Relaxed surfaces of AgCd3InS5 (P1)

Miller indices refer to the conventional cell with roughly a = 6.7 Å, b = 7.1 Å, c = 10.9 Å, alpha = 70.8°, beta = 90.0°, gamma = 90.0°. A slab's termination, or an adsorbate's site, needn't be the most stable one. Unless it was free, the lattice is the bulk crystal's, which may come from another functional.

A (021) slab (6 Ag, 18 Cd, 6 In and 30 S atoms), relaxed in r2SCAN+rVV10 with the first 20 atoms held:
60
Lattice="6.7329 0 0 0.0014 20.6091 0 0 0 22.8558" pbc="T T F"
S 0.848 4.085 10.768
Cd 3.42 4.121 10.81
In 3.389 8.213 10.836
Cd 3.398 12.283 10.839
S 0.855 12.392 10.842
S 0.825 16.42 10.849
S 0.844 20.557 10.85
S 0.919 8.206 10.865
Ag 3.363 16.462 10.869
Cd 3.346 20.561 10.861
Cd 0.012 1.975 12.018
S 4.212 2.051 12.013
Cd 0.011 6.167 12.023
S 4.205 6.197 12.017
S 4.21 10.209 12.034
Ag 0.017 10.294 12.027
In 0.007 14.395 11.983
S 4.273 14.364 11.998
Cd 0.038 18.53 12.057
S 4.228 18.518 12.088
S 0.697 2.106 7.09
S 0.636 6.106 7.119
S 0.696 10.241 7.146
S 0.659 14.382 7.066
S 0.771 18.489 7.14
Cd 2.992 1.945 7.824
Cd 3.013 10.251 7.804
Cd 2.942 14.405 7.823
Ag 2.942 6.101 7.895
In 2.979 18.504 7.929
In 0.03 4.106 8.338
Ag 0.164 0.037 8.401
S 4.244 4.017 8.417
Cd 0.085 8.16 8.426
Cd 0.055 12.318 8.375
S 4.205 12.358 8.43
Cd 0.053 16.41 8.38
S 4.209 16.474 8.417
S 4.212 8.19 8.507
S 4.273 20.485 8.455
S 0.822 14.34 14.345
S 0.875 2.105 14.419
S 0.924 6.125 14.411
S 0.9 10.167 14.419
Cd 3.449 14.345 14.422
In 3.391 18.56 14.444
Cd 3.487 1.962 14.486
Ag 3.562 6.249 14.531
S 0.875 18.564 14.466
Cd 3.436 10.185 14.568
Ag 6.292 0.082 14.985
In 6.399 4.14 14.994
Cd 6.354 12.136 14.998
Cd 6.427 16.48 15.02
Cd 6.321 8.179 15.101
S 4.073 16.491 15.636
S 4.175 4.043 15.735
S 4.078 12.355 15.743
S 4.001 20.489 15.771
S 4.085 8.227 15.939

A (013) slab (6 Ag, 18 Cd, 6 In and 30 S atoms), relaxed in r2SCAN+rVV10 with the first 20 atoms held:
60
Lattice="6.7329 0 0 0.0143 20.5996 0 0 0 22.8181" pbc="T T F"
S 4.208 2.055 10.789
In 0.005 6.138 10.792
S 4.271 6.135 10.826
Cd 0.013 10.3 10.798
S 4.207 10.31 10.769
Cd 0.042 14.448 10.818
S 4.232 14.469 10.844
Ag 0.025 18.546 10.796
Cd 0.008 2.021 10.856
S 4.217 18.509 10.873
Cd 3.341 0.007 12.03
S 0.854 4.148 11.956
Cd 3.397 4.091 12.049
S 0.85 8.172 11.974
Cd 3.422 8.227 11.963
S 0.829 12.347 12.04
Ag 3.367 12.385 12.014
S 0.926 16.496 12.022
In 3.396 16.474 12.002
S 0.854 20.595 12.028
S 3.939 4.031 6.902
S 4.073 8.256 7.134
S 4.029 12.278 7.129
S 4.055 16.429 7.053
S 4.152 20.526 7.256
Cd 6.17 4.202 7.718
Cd 6.392 8.211 7.796
Cd 6.345 16.356 7.788
Ag 6.324 12.341 7.907
In 6.403 20.52 7.982
Ag 3.529 6.079 8.317
S 0.875 18.489 8.325
S 0.773 2.05 8.375
Cd 3.4 2.125 8.36
S 0.905 10.255 8.444
In 3.426 10.28 8.354
Cd 3.422 14.358 8.37
S 0.871 6.095 8.468
S 0.874 14.387 8.464
Cd 3.446 18.37 8.459
S 4.199 16.552 14.335
S 4.266 0.039 14.408
S 4.284 4.083 14.445
S 4.162 8.124 14.383
In 0.014 12.365 14.376
Ag 0.206 4.211 14.472
Cd 0.01 8.131 14.473
S 4.257 12.334 14.457
Cd 0.076 16.57 14.454
Cd 0.182 20.482 14.521
Cd 3.037 10.246 14.936
Cd 3.045 14.458 14.916
In 3.05 2.041 15.004
Ag 2.87 18.668 15.011
Cd 2.875 6.042 15.107
S 0.694 10.33 15.584
S 0.716 14.348 15.627
S 0.816 2.057 15.707
S 0.634 6.232 15.904
S 0.624 18.478 15.884

A (021) slab (10 Ag, 30 Cd, 10 In and 50 S atoms), relaxed in r2SCAN+rVV10 with the first 40 atoms held:
100
Lattice="6.7329 0 0 0.0014 20.6091 0 0 0 29.9912" pbc="T T F"
Cd 0.012 1.975 12.018
S 4.212 2.051 12.013
Cd 0.011 6.167 12.023
S 4.205 6.197 12.017
S 4.21 10.209 12.034
Ag 0.017 10.294 12.027
In 0.007 14.395 11.983
S 4.273 14.364 11.998
Cd 0.038 18.53 12.057
S 4.228 18.518 12.088
S 0.851 14.389 14.335
Cd 3.4 1.978 14.407
S 0.857 2.087 14.41
S 0.827 6.115 14.416
Ag 3.365 6.157 14.436
S 0.846 10.252 14.418
Cd 3.348 10.256 14.429
Cd 3.424 14.426 14.378
S 0.922 18.51 14.433
In 3.392 18.517 14.404
In 0.009 4.09 15.551
S 4.275 4.059 15.565
Cd 0.04 8.225 15.625
Cd 0.015 12.279 15.586
S 4.215 12.355 15.581
Cd 0.014 16.471 15.591
S 4.209 16.501 15.585
S 4.213 20.513 15.602
Ag 0.021 20.598 15.595
S 4.23 8.213 15.656
S 0.853 4.084 17.903
Cd 3.426 4.12 17.945
S 0.924 8.205 18
In 3.394 8.212 17.972
Cd 3.403 12.282 17.974
S 0.861 12.391 17.978
S 0.83 16.419 17.984
Ag 3.369 16.461 18.004
S 0.85 20.556 17.985
Cd 3.351 20.56 17.996
S 0.626 14.38 7.032
S 0.662 2.094 7.081
S 0.607 6.099 7.103
S 0.665 10.241 7.121
S 0.746 18.489 7.123
Cd 2.969 10.256 7.825
Cd 2.894 14.396 7.836
Cd 2.946 1.929 7.852
Ag 2.909 6.106 7.908
In 2.936 18.509 7.966
In 6.716 4.098 8.312
Cd 6.731 12.322 8.332
Cd 0.005 16.407 8.341
Ag 0.101 0.021 8.38
S 4.199 4.012 8.435
Cd 0.037 8.16 8.385
S 4.164 16.468 8.425
S 4.17 8.196 8.541
S 4.155 12.357 8.482
S 4.226 20.484 8.52
S 0.794 4.072 10.74
Cd 3.363 4.139 10.826
S 0.878 8.214 10.828
S 0.81 12.395 10.801
S 0.773 16.428 10.808
S 0.83 20.548 10.826
In 3.346 8.202 10.875
Cd 3.348 12.277 10.907
Ag 3.317 16.46 10.874
Cd 3.329 20.578 10.955
Cd 6.707 1.964 19.113
Cd 6.73 6.174 19.101
S 4.244 14.367 19.148
In 6.704 14.391 19.054
S 4.178 2.054 19.184
S 4.191 6.19 19.175
S 4.144 10.208 19.227
Ag 6.687 10.294 19.172
Cd 6.723 18.542 19.165
S 4.181 18.512 19.253
S 0.787 14.34 21.43
S 0.838 2.105 21.521
S 0.877 6.126 21.506
S 0.853 10.169 21.555
Cd 3.407 14.35 21.572
S 0.836 18.56 21.58
In 3.352 18.56 21.605
Cd 3.446 1.959 21.658
Ag 3.5 6.233 21.695
Cd 3.383 10.188 21.768
Ag 6.262 0.076 22.112
In 6.364 4.137 22.109
Cd 6.317 12.155 22.121
Cd 6.391 16.471 22.136
Cd 6.274 8.174 22.228
S 4.044 16.488 22.788
S 4.152 4.044 22.889
S 4.05 12.365 22.9
S 3.975 20.488 22.931
S 4.049 8.21 23.096
